Relaxed structures from a DFT study of atomic Br adsorbed on Si-terminated C54-TiSi2(111) precovered with 18.4 Si per nm²

They can include metastable forms and reference structures, such as a clean host or a free molecule. Learned potentials proposed many of the starting structures, and made any amorphous part.

A slab (Si73Ti24), relaxed in rev-vdW-DF2 with the first 30 atoms held:
97
Lattice="11.8869 0 0 -3.2621 11.4608 0 0 0 22.5" pbc="T T F"
Si 0.07 2.651 6
Si 6.014 2.651 6
Si 2.945 6.471 6
Si 8.889 6.471 6
Si -0.123 10.292 6
Si 5.82 10.292 6
Si 3.042 1.896 6.934
Si 8.986 1.896 6.934
Si -0.026 5.716 6.934
Si 5.917 5.716 6.934
Si 2.849 9.536 6.934
Si 8.792 9.536 6.934
Ti 5.072 0.384 7.256
Ti 11.016 0.384 7.256
Ti 2.004 4.204 7.256
Ti 7.947 4.204 7.256
Ti -1.065 8.024 7.256
Ti 4.879 8.024 7.256
Ti -0.968 3.448 8.19
Ti 4.975 3.448 8.19
Ti 1.907 7.269 8.19
Ti 7.85 7.269 8.19
Ti -1.162 11.089 8.19
Ti 4.782 11.089 8.19
Si 1.062 1.936 8.512
Si 7.005 1.936 8.512
Si 3.937 5.757 8.512
Si 9.88 5.757 8.512
Si 0.868 9.577 8.512
Si 6.812 9.577 8.512
Si 3.974 1.218 9.387
Si 9.968 1.206 9.425
Si 0.914 5.026 9.434
Si 6.882 5.013 9.427
Si -2.129 8.837 9.416
Si 3.788 8.853 9.414
Si 8.862 3.449 9.7
Si 2.89 3.479 9.71
Si -0.174 7.275 9.684
Si 5.767 7.279 9.723
Si 2.672 11.143 9.669
Si 8.665 11.084 9.699
Si 2.927 6.502 10.629
Si 8.796 6.471 10.628
Si -0.251 10.311 10.625
Si 5.751 10.326 10.627
Si -0.003 2.723 10.681
Si 5.96 2.669 10.686
Ti 2.006 1.143 10.985
Ti 4.928 4.964 11.036
Ti 1.77 8.803 10.994
Ti 7.737 8.788 10.965
Ti 7.978 1.14 11.054
Ti -1.041 5.027 11.104
Ti 7.876 4.151 11.931
Ti -1.186 7.992 11.917
Si 3.674 10.336 11.948
Ti 4.871 0.372 11.964
Ti 10.912 0.375 11.95
Si 3.934 2.749 12.031
Ti 1.885 4.197 12.022
Si 0.951 6.567 12
Ti 4.727 8.03 12.042
Si 9.881 2.697 12.129
Si 6.85 6.544 12.149
Si -2.215 10.303 12.139
Si 0.927 1.924 13.062
Si 3.698 5.806 13.124
Si 0.547 9.738 13.121
Si 6.71 9.687 13.12
Si 6.778 1.606 13.238
Si 9.524 5.779 13.274
Si 8.518 8.088 13.255
Si 2.474 8.122 13.358
Si 8.863 0.403 13.53
Si 5.853 4.728 13.573
Si -0.046 5.249 13.768
Si 2.622 0.333 13.9
Si -3.005 11.133 14.348
Si 4.255 2.044 14.406
Si 9.067 3.617 14.432
Si 4.497 9.684 14.353
Si 2.463 10.959 14.363
Si 10.659 1.66 14.541
Si 2.962 4.037 14.666
Si 6.965 6.606 14.703
Si 4.747 7.365 14.846
Si 0.71 3.365 14.893
Si 6.839 3.146 15.001
Si 1.314 6.833 14.997
Si -2.108 7.843 15.278
Si 0.02 8.754 15.297
Si 7.77 9.197 15.406
Si 8.949 5.662 15.843
Si 0.548 10.971 15.959
Si 5.73 1.176 16.127
Si 3.204 5.954 16.164

A slab (Si73Ti24), relaxed in rev-vdW-DF2 with the first 30 atoms held:
97
Lattice="11.8869 0 0 -3.2621 11.4608 0 0 0 22.5" pbc="T T F"
Si 0.07 2.651 6
Si 6.014 2.651 6
Si 2.945 6.471 6
Si 8.889 6.471 6
Si -0.123 10.292 6
Si 5.82 10.292 6
Si 3.042 1.896 6.934
Si 8.986 1.896 6.934
Si -0.026 5.716 6.934
Si 5.917 5.716 6.934
Si 2.849 9.536 6.934
Si 8.792 9.536 6.934
Ti 5.072 0.384 7.256
Ti 11.016 0.384 7.256
Ti 2.004 4.204 7.256
Ti 7.947 4.204 7.256
Ti -1.065 8.024 7.256
Ti 4.879 8.024 7.256
Ti -0.968 3.448 8.19
Ti 4.975 3.448 8.19
Ti 1.907 7.269 8.19
Ti 7.85 7.269 8.19
Ti -1.162 11.089 8.19
Ti 4.782 11.089 8.19
Si 1.062 1.936 8.512
Si 7.005 1.936 8.512
Si 3.937 5.757 8.512
Si 9.88 5.757 8.512
Si 0.868 9.577 8.512
Si 6.812 9.577 8.512
Si 3.98 1.222 9.392
Si 9.973 1.209 9.426
Si 0.914 5.019 9.437
Si 6.878 5.008 9.435
Si -2.138 8.838 9.414
Si 3.8 8.847 9.41
Si 2.677 11.117 9.625
Si 8.853 3.446 9.699
Si -0.187 7.272 9.678
Si 5.775 7.278 9.738
Si 8.671 11.092 9.708
Si 2.914 3.482 9.76
Si 2.944 6.502 10.636
Si 8.79 6.478 10.628
Si -0.278 10.296 10.619
Si 5.759 10.334 10.625
Si 5.915 2.64 10.707
Si 0.011 2.727 10.687
Ti 7.976 1.14 11.024
Ti 2.037 1.156 11.028
Ti 1.772 8.795 10.97
Ti 7.735 8.797 10.974
Ti -1.054 5.027 11.088
Ti 4.928 4.96 11.059
Ti 4.877 0.326 11.841
Ti 7.854 4.151 11.933
Ti -1.19 8.006 11.936
Si 3.674 10.331 11.921
Ti 10.911 0.396 11.951
Si 0.936 6.559 11.952
Si 9.87 2.713 12.125
Ti 1.884 4.21 12.061
Ti 4.721 8.038 12.059
Si 3.961 2.711 12.221
Si 6.851 6.553 12.175
Si -2.227 10.315 12.151
Si 0.898 1.973 13.081
Si 3.71 5.8 13.137
Si 6.698 9.727 13.123
Si 0.599 9.778 13.076
Si 6.68 1.601 13.166
Si 9.472 5.798 13.255
Si 2.447 8.098 13.33
Si 8.495 8.108 13.271
Si 8.837 0.45 13.504
Si 5.837 4.769 13.603
Si 2.694 0.523 13.826
Si -0.084 5.351 13.78
Si 4.456 9.76 14.336
Si 2.415 11.044 14.325
Si -2.936 11.177 14.348
Si 9.081 3.651 14.441
Si 10.647 1.68 14.559
Si 4.095 2.377 14.631
Si 6.892 6.661 14.736
Si 6.849 3.127 14.918
Si 0.723 3.471 14.868
Si 4.669 7.453 14.893
Si 2.91 4.372 14.957
Si 1.248 6.953 15.036
Si -0.086 8.842 15.207
Si -2.176 7.864 15.314
Si 7.749 9.263 15.394
Si 8.886 5.684 15.863
Si 0.472 11.06 15.873
Si 5.665 1.278 16.113
Si 3.071 6.28 16.393

A slab (Si73Ti24), relaxed in rev-vdW-DF2 with the first 30 atoms held:
97
Lattice="11.8869 0 0 -3.2621 11.4608 0 0 0 22.5" pbc="T T F"
Si 0.07 2.651 6
Si 6.014 2.651 6
Si 2.945 6.471 6
Si 8.889 6.471 6
Si -0.123 10.292 6
Si 5.82 10.292 6
Si 3.042 1.896 6.934
Si 8.986 1.896 6.934
Si -0.026 5.716 6.934
Si 5.917 5.716 6.934
Si 2.849 9.536 6.934
Si 8.792 9.536 6.934
Ti 5.072 0.384 7.256
Ti 11.016 0.384 7.256
Ti 2.004 4.204 7.256
Ti 7.947 4.204 7.256
Ti -1.065 8.024 7.256
Ti 4.879 8.024 7.256
Ti -0.968 3.448 8.19
Ti 4.975 3.448 8.19
Ti 1.907 7.269 8.19
Ti 7.85 7.269 8.19
Ti -1.162 11.089 8.19
Ti 4.782 11.089 8.19
Si 1.062 1.936 8.512
Si 7.005 1.936 8.512
Si 3.937 5.757 8.512
Si 9.88 5.757 8.512
Si 0.868 9.577 8.512
Si 6.812 9.577 8.512
Si 3.972 1.2 9.395
Si 9.952 1.192 9.429
Si 0.954 5.032 9.406
Si 6.862 5.035 9.42
Si -2.132 8.819 9.436
Si 3.786 8.877 9.426
Si 2.891 3.449 9.633
Si 8.841 3.452 9.701
Si -0.139 7.264 9.723
Si 5.741 7.31 9.723
Si 8.669 11.059 9.703
Si 2.688 11.161 9.706
Si 0 2.657 10.613
Si 8.792 6.449 10.646
Si 2.858 6.554 10.608
Si -0.23 10.314 10.618
Si 5.956 2.681 10.663
Si 5.776 10.326 10.668
Ti 2 1.125 11.001
Ti -1.012 4.947 10.989
Ti 4.841 4.989 10.98
Ti 7.999 1.189 11.091
Ti 7.769 8.75 11.06
Ti 1.8 8.844 11.075
Ti 10.955 0.367 11.929
Ti 1.912 4.224 11.853
Ti 4.875 0.418 12.02
Si 3.909 2.73 11.972
Ti 7.809 4.185 11.987
Ti -1.175 7.934 11.954
Si 3.701 10.441 12.005
Si 9.925 2.741 12.111
Si 6.783 6.524 12.077
Ti 4.76 8.076 12.121
Si 0.939 6.574 12.235
Si -2.172 10.283 12.184
Si 0.975 2.092 13.09
Si 9.787 5.565 13.117
Si 3.54 5.876 13.122
Si 0.484 9.675 13.095
Si 7.094 2.096 13.343
Si 5.584 4.234 13.306
Si 6.879 9.621 13.269
Si 8.858 0.365 13.462
Si 0.106 4.493 13.481
Si 8.695 7.884 13.49
Si 2.579 8.168 13.478
Si 2.659 0.368 13.944
Si 7.469 5.772 14.324
Si 4.342 9.93 14.319
Si 10.776 1.627 14.41
Si 4.416 2.266 14.365
Si -2.991 11.138 14.369
Si 2.475 3.763 14.454
Si -0.399 7.255 14.452
Si 2.404 11.239 14.56
Si 8.7 3.796 14.661
Si 5.252 6.469 14.8
Si -1.21 5.117 15.448
Si 5.89 8.646 15.409
Si 0.484 10.181 15.414
Si 8.238 9.102 15.488
Si 1.877 7.376 15.574
Si 6.413 1.794 15.652
Si 0.327 3.186 15.675
Si 3.342 5.536 15.873
Si -0.079 8.217 16.665

A slab (BrSi73Ti24), relaxed in rev-vdW-DF2 with the first 30 atoms held:
98
Lattice="11.8869 0 0 -3.2621 11.4608 0 0 0 25" pbc="T T F"
Si 0.07 2.651 6
Si 6.014 2.651 6
Si 2.945 6.471 6
Si 8.889 6.471 6
Si -0.123 10.292 6
Si 5.82 10.292 6
Si 3.042 1.896 6.934
Si 8.986 1.896 6.934
Si -0.026 5.716 6.934
Si 5.917 5.716 6.934
Si 2.849 9.536 6.934
Si 8.792 9.536 6.934
Ti 5.072 0.384 7.256
Ti 11.016 0.384 7.256
Ti 2.004 4.204 7.256
Ti 7.947 4.204 7.256
Ti -1.065 8.024 7.256
Ti 4.879 8.024 7.256
Ti -0.968 3.448 8.19
Ti 4.975 3.448 8.19
Ti 1.907 7.269 8.19
Ti 7.85 7.269 8.19
Ti -1.162 11.089 8.19
Ti 4.782 11.089 8.19
Si 1.062 1.936 8.512
Si 7.005 1.936 8.512
Si 3.937 5.757 8.512
Si 9.88 5.757 8.512
Si 0.868 9.577 8.512
Si 6.812 9.577 8.512
Si 4.006 1.224 9.398
Si 9.969 1.204 9.428
Si 0.906 5.006 9.445
Si 6.883 5.008 9.44
Si -2.135 8.845 9.423
Si 3.829 8.826 9.406
Si 2.694 11.078 9.596
Si 8.858 3.447 9.737
Si 2.91 3.474 9.746
Si -0.175 7.257 9.674
Si 8.664 11.095 9.726
Si 5.791 7.27 9.752
Si 2.897 6.469 10.636
Si 8.792 6.49 10.62
Si -0.26 10.308 10.624
Si 5.755 10.323 10.645
Si 5.909 2.64 10.706
Si -0.025 2.709 10.712
Ti 1.787 8.778 10.906
Ti 7.978 1.131 11.028
Ti 2.026 1.18 10.992
Ti 7.75 8.796 10.984
Ti -1.065 5.024 11.131
Ti 4.922 4.981 11.055
Ti 4.936 0.344 11.755
Ti -1.157 8.059 11.92
Si 3.659 10.313 11.94
Ti 10.904 0.378 12.02
Ti 7.823 4.127 12.003
Ti 1.84 4.189 12.014
Si 0.911 6.553 12.059
Ti 4.691 8.018 12.058
Si 9.877 2.716 12.193
Si 6.902 6.619 12.246
Si -2.232 10.356 12.182
Si 3.963 2.718 12.274
Si 0.735 9.772 12.989
Si 0.968 1.893 13.11
Si 3.637 5.771 13.107
Si 6.615 9.637 13.086
Si 6.683 1.556 13.154
Si 9.446 5.859 13.223
Si 2.42 8.091 13.326
Si 2.983 0.602 13.369
Si 8.694 8.222 13.35
Si 8.79 0.409 13.527
Si 5.792 4.832 13.525
Si -0.176 5.16 13.755
Si 2.284 11.118 14.329
Si 4.366 9.847 14.372
Si 8.69 11.146 14.521
Si 10.504 1.672 14.636
Si 8.918 3.54 14.576
Si -0.719 8.593 14.58
Si 4.2 2.631 14.73
Si 6.66 6.74 14.737
Si 6.604 3.088 14.88
Si 0.727 3.348 14.889
Si 0.958 6.983 14.876
Si 4.434 7.535 14.94
Si 2.807 4.496 15.002
Si 7.652 9.062 15.336
Si -0.942 10.9 15.289
Si 8.749 5.712 15.548
Si 4.253 0.648 16.162
Si 9.568 7.828 16.159
Si 2.746 6.447 16.366
Br -1.658 8.297 18.267

A slab (BrSi73Ti24), relaxed in rev-vdW-DF2 with the first 30 atoms held:
98
Lattice="11.8869 0 0 -3.2621 11.4608 0 0 0 25" pbc="T T F"
Si 0.07 2.651 6
Si 6.014 2.651 6
Si 2.945 6.471 6
Si 8.889 6.471 6
Si -0.123 10.292 6
Si 5.82 10.292 6
Si 3.042 1.896 6.934
Si 8.986 1.896 6.934
Si -0.026 5.716 6.934
Si 5.917 5.716 6.934
Si 2.849 9.536 6.934
Si 8.792 9.536 6.934
Ti 5.072 0.384 7.256
Ti 11.016 0.384 7.256
Ti 2.004 4.204 7.256
Ti 7.947 4.204 7.256
Ti -1.065 8.024 7.256
Ti 4.879 8.024 7.256
Ti -0.968 3.448 8.19
Ti 4.975 3.448 8.19
Ti 1.907 7.269 8.19
Ti 7.85 7.269 8.19
Ti -1.162 11.089 8.19
Ti 4.782 11.089 8.19
Si 1.062 1.936 8.512
Si 7.005 1.936 8.512
Si 3.937 5.757 8.512
Si 9.88 5.757 8.512
Si 0.868 9.577 8.512
Si 6.812 9.577 8.512
Si 4.001 1.222 9.404
Si 9.986 1.207 9.415
Si 0.94 5.012 9.439
Si 6.873 5.02 9.437
Si -2.141 8.835 9.44
Si 3.799 8.854 9.413
Si 2.706 11.103 9.63
Si 2.909 3.469 9.727
Si 8.852 3.458 9.743
Si -0.164 7.265 9.662
Si 8.687 11.076 9.699
Si 5.785 7.31 9.781
Si 8.792 6.502 10.609
Si 2.914 6.552 10.582
Si 5.913 2.646 10.666
Si -0.059 2.662 10.692
Si -0.228 10.316 10.684
Si 5.76 10.315 10.663
Ti 2.032 1.178 11.019
Ti 8.022 1.154 10.995
Ti -1.061 5.008 11.041
Ti 4.895 4.988 11.035
Ti 1.798 8.835 11.038
Ti 7.758 8.798 11.112
Ti 4.967 0.383 11.8
Ti 10.929 0.346 11.881
Ti -1.155 8.008 11.895
Ti 1.784 4.127 11.975
Ti 7.727 4.116 12.018
Si 3.703 10.366 12.009
Si 0.94 6.538 12.053
Si -2.223 10.309 12.148
Si 3.966 2.759 12.183
Si 9.924 2.767 12.248
Si 6.832 6.548 12.234
Ti 4.72 8.058 12.153
Si 3.449 5.79 12.981
Si 6.809 1.662 13.072
Si 9.449 5.742 13.07
Si 0.835 1.774 13.155
Si 6.812 9.769 13.341
Si 0.804 9.918 13.299
Si 8.694 7.972 13.418
Si 8.985 0.662 13.52
Si 3.011 0.768 13.463
Si 2.374 8.022 13.489
Si 5.49 4.623 13.562
Si -0.225 5.08 13.627
Si 4.547 10.099 14.394
Si -2.88 11.184 14.385
Si 2.454 11.325 14.397
Si 6.056 6.698 14.549
Si -0.936 8.623 14.557
Si 10.142 2.515 14.695
Si 4.091 2.631 14.668
Si 0.669 6.94 14.828
Si 6.777 3.134 14.86
Si 0.606 3.298 14.882
Si 8.749 4.431 14.919
Si 2.715 4.515 14.932
Si 4.159 7.909 15.156
Si -0.645 10.885 15.404
Si 7.31 10.195 15.724
Si 8.826 8.348 15.753
Si 7.814 6.273 16.086
Si 5.529 1.521 16.221
Si 2.495 6.445 16.342
Br 6.905 5.687 18.078

A slab (BrSi73Ti24), relaxed in rev-vdW-DF2 with the first 30 atoms held:
98
Lattice="11.8869 0 0 -3.2621 11.4608 0 0 0 25" pbc="T T F"
Si 0.07 2.651 6
Si 6.014 2.651 6
Si 2.945 6.471 6
Si 8.889 6.471 6
Si -0.123 10.292 6
Si 5.82 10.292 6
Si 3.042 1.896 6.934
Si 8.986 1.896 6.934
Si -0.026 5.716 6.934
Si 5.917 5.716 6.934
Si 2.849 9.536 6.934
Si 8.792 9.536 6.934
Ti 5.072 0.384 7.256
Ti 11.016 0.384 7.256
Ti 2.004 4.204 7.256
Ti 7.947 4.204 7.256
Ti -1.065 8.024 7.256
Ti 4.879 8.024 7.256
Ti -0.968 3.448 8.19
Ti 4.975 3.448 8.19
Ti 1.907 7.269 8.19
Ti 7.85 7.269 8.19
Ti -1.162 11.089 8.19
Ti 4.782 11.089 8.19
Si 1.062 1.936 8.512
Si 7.005 1.936 8.512
Si 3.937 5.757 8.512
Si 9.88 5.757 8.512
Si 0.868 9.577 8.512
Si 6.812 9.577 8.512
Si 4.018 1.229 9.406
Si 9.978 1.203 9.428
Si 0.909 4.997 9.444
Si -2.137 8.833 9.428
Si 3.832 8.823 9.41
Si 6.884 5.003 9.458
Si 2.693 11.077 9.602
Si -0.171 7.255 9.666
Si 8.678 11.085 9.711
Si 2.915 3.478 9.752
Si 8.866 3.45 9.765
Si 5.804 7.27 9.774
Si 2.893 6.48 10.617
Si -0.254 10.319 10.591
Si 5.754 10.311 10.638
Si 5.888 2.644 10.739
Si -0.076 2.685 10.743
Si 8.792 6.474 10.662
Ti 1.789 8.782 10.896
Ti 7.995 1.136 11.026
Ti 2.018 1.198 10.977
Ti 7.774 8.79 11.037
Ti -1.061 5.02 11.118
Ti 4.914 5.003 11.075
Ti 4.937 0.346 11.783
Ti 10.903 0.339 11.94
Ti -1.144 8.085 11.897
Si 3.661 10.322 11.936
Ti 7.771 4.141 12.027
Ti 1.816 4.183 12.01
Si 0.901 6.553 12.045
Ti 4.675 8.034 12.054
Si -2.206 10.388 12.178
Si 3.949 2.727 12.344
Si 9.885 2.735 12.314
Si 6.917 6.671 12.311
Si 0.716 9.729 12.977
Si 6.726 1.582 13.138
Si 0.907 1.876 13.084
Si 3.565 5.796 13.091
Si 6.655 9.641 13.136
Si 2.882 0.477 13.236
Si 9.461 5.725 13.255
Si 2.402 8.082 13.339
Si 8.759 8.121 13.446
Si 8.851 0.521 13.532
Si 5.76 4.988 13.557
Si -0.186 5.174 13.764
Si 2.316 11.094 14.247
Si 4.428 9.924 14.366
Si 8.463 11.435 14.543
Si -0.842 8.661 14.623
Si 10.243 2.132 14.721
Si 6.709 3.2 14.748
Si 4.316 2.831 14.782
Si 0.747 3.351 14.854
Si 0.851 7.043 14.869
Si 2.787 4.579 15.045
Si 6.512 6.762 15.023
Si 4.338 7.658 14.995
Si 8.818 4.186 15.11
Si 7.549 9.257 15.329
Si -1.155 10.99 15.26
Si 4.108 0.68 15.812
Si 9.119 7.532 15.829
Si 2.639 6.543 16.38
Si 7.865 5.721 16.72
Br 4.902 0.698 17.938

A slab (BrSi73Ti24), relaxed in rev-vdW-DF2 with the first 30 atoms held:
98
Lattice="11.8869 0 0 -3.2621 11.4608 0 0 0 25" pbc="T T F"
Si 0.07 2.651 6
Si 6.014 2.651 6
Si 2.945 6.471 6
Si 8.889 6.471 6
Si -0.123 10.292 6
Si 5.82 10.292 6
Si 3.042 1.896 6.934
Si 8.986 1.896 6.934
Si -0.026 5.716 6.934
Si 5.917 5.716 6.934
Si 2.849 9.536 6.934
Si 8.792 9.536 6.934
Ti 5.072 0.384 7.256
Ti 11.016 0.384 7.256
Ti 2.004 4.204 7.256
Ti 7.947 4.204 7.256
Ti -1.065 8.024 7.256
Ti 4.879 8.024 7.256
Ti -0.968 3.448 8.19
Ti 4.975 3.448 8.19
Ti 1.907 7.269 8.19
Ti 7.85 7.269 8.19
Ti -1.162 11.089 8.19
Ti 4.782 11.089 8.19
Si 1.062 1.936 8.512
Si 7.005 1.936 8.512
Si 3.937 5.757 8.512
Si 9.88 5.757 8.512
Si 0.868 9.577 8.512
Si 6.812 9.577 8.512
Si 4.021 1.228 9.404
Si 9.978 1.202 9.429
Si 0.905 5.005 9.433
Si -2.138 8.834 9.437
Si 3.826 8.829 9.412
Si 6.883 5.003 9.464
Si 2.699 11.081 9.606
Si 2.916 3.475 9.747
Si -0.175 7.265 9.669
Si 8.678 11.079 9.716
Si 8.867 3.451 9.764
Si 5.805 7.275 9.778
Si 2.912 6.495 10.579
Si -0.247 10.313 10.63
Si 5.747 10.315 10.642
Si 5.885 2.646 10.728
Si -0.075 2.683 10.733
Si 8.785 6.475 10.668
Ti 1.794 8.779 10.938
Ti 7.997 1.143 11.025
Ti 2.023 1.199 10.968
Ti 7.771 8.79 11.045
Ti -1.064 5.019 11.099
Ti 4.905 5.009 11.088
Ti 4.939 0.355 11.77
Ti 10.909 0.344 11.938
Ti -1.14 8.075 11.924
Ti 7.765 4.143 12.024
Ti 1.813 4.17 11.983
Si 0.932 6.527 11.978
Si 3.662 10.332 11.96
Ti 4.674 8.037 12.057
Si -2.223 10.376 12.197
Si 9.894 2.748 12.309
Si 6.911 6.666 12.343
Si 3.972 2.735 12.355
Si 0.751 9.755 13.041
Si 6.722 1.581 13.131
Si 0.921 1.874 13.082
Si 3.511 5.774 13.098
Si 6.633 9.657 13.136
Si 9.471 5.717 13.235
Si 2.916 0.516 13.258
Si 2.399 8.038 13.368
Si 8.871 0.549 13.536
Si 8.736 8.1 13.462
Si 5.711 4.974 13.57
Si -0.16 5.231 13.753
Si 2.248 11.181 14.348
Si 4.374 10.031 14.376
Si 11.779 0.005 14.547
Si -0.88 8.752 14.649
Si 10.27 2.173 14.713
Si 6.728 3.213 14.732
Si 4.368 2.684 14.831
Si 0.765 3.386 14.824
Si 0.786 7.119 14.894
Si 2.885 4.481 15.032
Si 6.527 6.74 14.997
Si 4.434 7.788 15.006
Si 8.828 4.221 15.11
Si 7.538 9.353 15.322
Si -1.098 11.083 15.283
Si 9.082 7.657 15.874
Si 4.203 0.676 16.179
Si 2.705 6.549 16.159
Si 7.889 5.77 16.714
Br 2.702 6.614 18.416

A slab (Si73Ti24), relaxed in rev-vdW-DF2 with the first 30 atoms held:
97
Lattice="11.8869 0 0 -3.2621 11.4608 0 0 0 25" pbc="T T F"
Si 0.07 2.651 6
Si 6.014 2.651 6
Si 2.945 6.471 6
Si 8.889 6.471 6
Si -0.123 10.292 6
Si 5.82 10.292 6
Si 3.042 1.896 6.934
Si 8.986 1.896 6.934
Si -0.026 5.716 6.934
Si 5.917 5.716 6.934
Si 2.849 9.536 6.934
Si 8.792 9.536 6.934
Ti 5.072 0.384 7.256
Ti 11.016 0.384 7.256
Ti 2.004 4.204 7.256
Ti 7.947 4.204 7.256
Ti -1.065 8.024 7.256
Ti 4.879 8.024 7.256
Ti -0.968 3.448 8.19
Ti 4.975 3.448 8.19
Ti 1.907 7.269 8.19
Ti 7.85 7.269 8.19
Ti -1.162 11.089 8.19
Ti 4.782 11.089 8.19
Si 1.062 1.936 8.512
Si 7.005 1.936 8.512
Si 3.937 5.757 8.512
Si 9.88 5.757 8.512
Si 0.868 9.577 8.512
Si 6.812 9.577 8.512
Si 4.003 1.22 9.411
Si 9.984 1.211 9.416
Si 0.93 5.006 9.443
Si 6.876 5.012 9.439
Si -2.136 8.836 9.435
Si 3.814 8.849 9.413
Si 2.704 11.1 9.642
Si 2.913 3.469 9.736
Si 8.854 3.458 9.749
Si -0.159 7.262 9.656
Si 8.682 11.073 9.69
Si 5.786 7.289 9.765
Si 2.904 6.538 10.589
Si 8.773 6.484 10.624
Si 5.764 10.323 10.648
Si 5.903 2.647 10.678
Si -0.053 2.667 10.703
Si -0.212 10.312 10.664
Ti 8.01 1.16 10.988
Ti 4.895 4.994 11.031
Ti 1.824 8.831 11.015
Ti 2.041 1.183 11.052
Ti -1.074 5.016 11.058
Ti 7.757 8.783 11.092
Ti 4.95 0.371 11.84
Ti 10.932 0.356 11.876
Ti -1.162 8.028 11.861
Ti 7.723 4.117 12.031
Ti 1.786 4.154 11.972
Si 3.727 10.378 12.021
Si 0.924 6.558 12.053
Ti 4.723 8.053 12.08
Si -2.217 10.335 12.111
Si 3.959 2.76 12.227
Si 9.935 2.777 12.262
Si 6.811 6.54 12.278
Si 3.469 5.777 12.993
Si 6.779 1.672 13.069
Si 0.825 1.816 13.146
Si 9.438 5.78 13.1
Si 6.79 9.728 13.232
Si 0.91 9.87 13.265
Si 2.397 7.978 13.445
Si 8.979 0.743 13.478
Si 8.78 8.048 13.455
Si 2.972 0.729 13.577
Si 5.499 4.633 13.554
Si -0.229 5.097 13.629
Si 8.637 11.239 14.319
Si -0.898 8.865 14.422
Si 2.521 11.32 14.44
Si 4.668 10.099 14.483
Si 4.097 2.646 14.692
Si 10.031 2.627 14.735
Si 6.137 6.667 14.699
Si 6.846 3.189 14.828
Si 0.563 7.02 14.786
Si 0.549 3.295 14.898
Si 2.662 4.505 14.922
Si 8.728 4.616 15.059
Si 4.165 7.864 15.073
Si -1.173 11.001 15.517
Si 7.993 7.996 15.665
Si 6.955 10.136 15.68
Si 5.632 1.605 16.213
Si 2.437 6.507 16.247
Si 7.441 5.886 16.633
